Relaxed surfaces of BaCdInBi2 (R-3m)

Miller indices refer to the conventional cell with roughly a = 4.8 Å, c = 53.2 Å. A slab's termination, or an adsorbate's site, needn't be the most stable one. Unless it was free, the lattice is the bulk crystal's, which may come from another functional.

A (10-14) slab (6 Ba, 12 Bi, 6 Cd and 6 In atoms), relaxed in r2SCAN+rVV10:
30
Lattice="4.826 0 0 0 18.5654 0 0 0 26.9242" pbc="T T F"
Bi 2.413 9.164 8.139
In 0 7.334 8.457
Ba 0 11.755 8.702
Bi 2.413 14.326 9.112
Bi 0 0.201 9.445
Cd 2.413 17.199 9.377
Ba 2.413 2.614 10.289
Cd 0 15.392 10.435
Bi 0 5.289 10.793
In 2.413 9.313 11.096
In 2.413 6.661 11.969
Bi 0 10.841 12.007
Cd 0 0.167 12.405
Ba 2.413 13.328 12.668
Bi 0 15.841 13.344
Bi 2.413 1.47 13.58
Ba 0 3.983 14.256
Cd 2.413 17.144 14.519
Bi 2.413 6.47 14.917
In 0 10.649 14.955
In 0 7.998 15.828
Bi 2.413 12.022 16.131
Cd 2.413 1.918 16.49
Ba 0 14.697 16.636
Cd 0 0.112 17.548
Bi 2.413 17.11 17.48
Bi 0 2.985 17.812
Ba 2.413 5.556 18.222
In 2.413 9.977 18.467
Bi 0 8.147 18.785

A (1 0 -1 10) slab (8 Ba, 16 Bi, 8 Cd and 8 In atoms), relaxed in r2SCAN+rVV10:
40
Lattice="4.826 0 0 0 22.5324 0 0 0 27.5696" pbc="T T F"
Bi 0 3.695 7.658
Ba 2.413 1.181 8.121
Bi 0 21.121 8.421
Cd 2.413 4.875 8.599
In 2.413 19.489 8.895
Bi 0 15.365 9.198
Bi 0 10.325 9.548
Ba 2.413 12.876 9.613
Cd 2.413 8.847 9.893
In 2.413 16.897 9.878
Bi 2.413 6.294 11.201
Ba 0 3.71 11.316
In 0 21.995 11.293
Bi 2.413 1.179 11.673
Cd 0 7.913 11.778
Cd 0 11.227 12.414
Bi 2.413 18.052 12.689
Ba 0 15.443 12.796
In 0 19.806 13.023
Bi 2.413 12.817 13.074
In 2.413 2.002 14.547
Bi 0 8.991 14.495
Ba 2.413 6.365 14.774
Bi 0 3.756 14.88
Cd 2.413 10.581 15.155
Cd 2.413 13.895 15.792
Bi 0 20.629 15.896
Ba 2.413 18.098 16.253
In 2.413 22.345 16.277
Bi 0 15.514 16.369
In 0 4.911 17.691
Cd 0 12.961 17.677
Ba 0 8.931 17.956
Bi 2.413 11.483 18.022
Bi 2.413 6.443 18.371
In 0 2.319 18.674
Cd 0 16.933 18.971
Bi 2.413 0.687 19.149
Ba 0 20.627 19.448
Bi 2.413 18.113 19.912

A (0001) slab (2 Ba, 4 Bi, 2 Cd and 2 In atoms), relaxed in r2SCAN+rVV10:
10
Lattice="4.826 0 0 -2.413 4.1794 0 0 0 31.4333" pbc="T T F"
Cd 0 0 8.181
Bi 0 2.786 8.713
Ba 2.413 1.393 10.988
Bi 0 0 13.196
In 0 2.786 14.322
In 0 2.786 17.111
Bi 2.413 1.393 18.237
Ba 0 0 20.445
Bi 0 2.786 22.72
Cd 2.413 1.393 23.253
